Relaxed structures from a DFT study of an O vacancy holding one H in amorphous In-Ga oxide (In:Ga = 3:1)

They can include metastable forms and reference structures, such as a clean host or a free molecule. Learned potentials proposed many of the starting structures, and made any amorphous part.

A periodic cell (Ga18HIn54O107, charge +1), relaxed in HSE06:
180
Lattice="13.272 0 0 0 13.272 0 0 0 13.272" pbc="T T T"
O 8.953 7.582 0.042
O 4.812 12.442 0.017
O 7.733 12.796 0.024
O 5.785 2.328 0.092
O 8.438 4.944 0.17
O 3.64 9.708 0.321
O 9.727 10.114 0.335
O 3.724 5.087 0.42
O 3.192 2.167 0.518
O 1.302 7.065 0.537
O 11.474 2.662 0.56
Ga 11.612 10.399 0.706
O 5.94 7.1 0.807
In 12.182 0.316 0.913
In 12.638 7.466 1.104
H 2.353 12.081 1.093
In 12.736 4.139 1.213
O 6.581 10.11 1.16
In 9.292 11.972 1.182
In 6.861 0.864 1.286
O 11.374 5.804 1.337
Ga 7.408 6.05 1.266
In 9.683 2.56 1.523
In 4.715 3.564 1.505
O 1.497 4.033 1.643
Ga 9.378 8.657 1.571
In 4.955 8.873 1.739
In 3.87 12.28 1.967
O 6.475 4.583 2.062
In 2.364 6.029 2.123
O 11.281 8.773 2.064
In 2.009 1.915 2.205
O 11.238 11.505 2.174
O 5.308 0.483 2.524
O 0.254 0.811 2.477
O 8.646 6.877 2.515
O 10.652 0.974 2.577
O 8.019 1.857 2.692
Ga 10.167 5.751 2.713
O 9.352 4.159 2.822
O 3.271 7.971 2.775
O 8.088 12.339 2.797
O 0.538 6.799 3.143
O 8.563 9.376 3.11
O 3.657 2.898 3.154
O 12.248 3.745 3.162
In 6.894 10.718 3.295
O 4.8 10.891 3.266
O 2.828 0.228 3.481
O 3.846 5.467 3.558
O 6.059 8.229 3.603
In 7.511 3.669 3.651
In 12.095 1.847 3.906
In 11.287 10.415 3.919
O 1.947 10.708 3.91
In 1.552 8.619 3.951
In 9.102 0.366 4.07
Ga 7.84 7.897 4.144
In 1.011 12.728 4.144
In 4.644 1.351 4.288
O 10.85 6.111 4.401
In 12.918 5.164 4.46
In 4.458 7.183 4.569
Ga 3.498 4.037 4.744
O 5.95 3.061 4.829
O 12.534 11.867 4.852
O 1.579 4.387 4.977
O 13.056 9.195 5.035
In 3.612 11.376 5.043
O 0.382 1.21 5.096
O 7.924 6.152 5.112
O 10.715 1.043 5.25
O 10.342 9.166 5.202
O 9.878 11.784 5.272
O 7.797 0.969 5.524
O 2.611 7.706 5.55
O 9.04 3.645 5.61
Ga 9.579 5.38 5.6
O 7.138 11.045 5.561
O 3.294 2.368 5.709
O 4.707 13.062 5.702
O 7.934 8.663 5.885
O 12.22 3.581 5.964
In 11.603 7.808 6
Ga 9.003 10.252 6.045
O 13.097 6.366 6.222
Ga 11.339 12.661 6.168
In 1.079 2.663 6.293
O 3.877 5.139 6.277
Ga 0.265 10.569 6.254
O 1.64 11.89 6.255
O 5.5 7.429 6.396
O 4.251 9.976 6.354
In 1.912 5.863 6.539
In 6.658 12.888 6.489
In 7.274 2.803 6.577
Ga 6.981 6.404 6.758
In 6.206 9.422 6.792
In 10.469 2.374 6.875
O 10.405 6.156 7.052
O 6.545 4.662 7.336
O 12.143 11.258 7.296
In 3.914 1.371 7.498
In 3.006 8.777 7.451
O 11.441 0.597 7.596
O 5.977 1.507 7.612
In 12.293 4.935 7.7
O 1.105 9.637 7.708
O 1.057 4.219 7.784
Ga 4.746 4.619 7.836
O 1.768 1.409 7.936
O 9.319 10.416 7.901
O 11.425 8.516 8.011
O 8.676 2.278 8.128
O 1.963 7.03 8.224
In 1.597 12.599 8.195
O 7.761 7.041 8.291
O 3.639 12.707 8.409
O 3.862 3.203 8.545
O 11.044 3.554 8.482
O 7.053 12.537 8.485
Ga 11.141 10.33 8.563
O 6.052 10.118 8.735
In 9.811 7.133 8.854
In 0.218 8.123 8.917
O 4.877 5.851 9.188
O 12.354 6.313 9.311
In 7.139 1.341 9.44
In 1.928 3.154 9.399
O 3.809 8.575 9.354
In 5.216 12.036 9.51
In 11.716 0.308 9.563
In 8.608 11.58 9.564
O 10.735 11.699 9.798
In 9.563 3.506 9.861
O 0.363 12.526 9.926
In 6.817 6.046 9.988
In 3.094 6.647 9.996
O 0.092 2.057 10.135
Ga 5.359 9.113 10.127
O 12.442 9.59 10.15
O 8.941 5.763 10.325
O 7.601 3.16 10.442
O 8.402 0.117 10.572
O 5.528 0.553 10.583
O 9.959 8.444 10.561
O 2.02 4.9 10.68
O 10.617 1.53 10.842
O 1.15 7.577 10.827
O 6.562 7.966 10.916
In 0.056 5.784 11.088
O 2.767 2.307 11.2
O 7.78 10.622 11.238
O 4.939 10.687 11.174
In 1.309 0.739 11.291
O 10.873 4.243 11.353
Ga 11.598 8.488 11.402
In 0.106 10.972 11.411
O 2.899 12.815 11.614
O 1.968 10.264 11.665
In 12.136 2.665 11.791
O 6.056 5.177 11.801
In 8.294 8.761 11.782
O 3.836 7.29 11.852
Ga 9.278 0.72 12.015
In 4.312 1.06 12.187
O 11.789 6.824 12.162
In 9.931 5.816 12.291
In 7.221 3.548 12.41
Ga 3.448 11.19 12.366
O 0.206 4.272 12.507
In 2.234 8.423 12.543
In 2.276 3.811 12.651
In 6.453 11.285 12.707
Ga 4.955 6.24 12.778
O 0.185 1.308 12.86
O 12.497 9.164 12.902
O 8.567 2.074 13.096
O 12.689 11.728 13.18
O 10.394 13.172 13.201
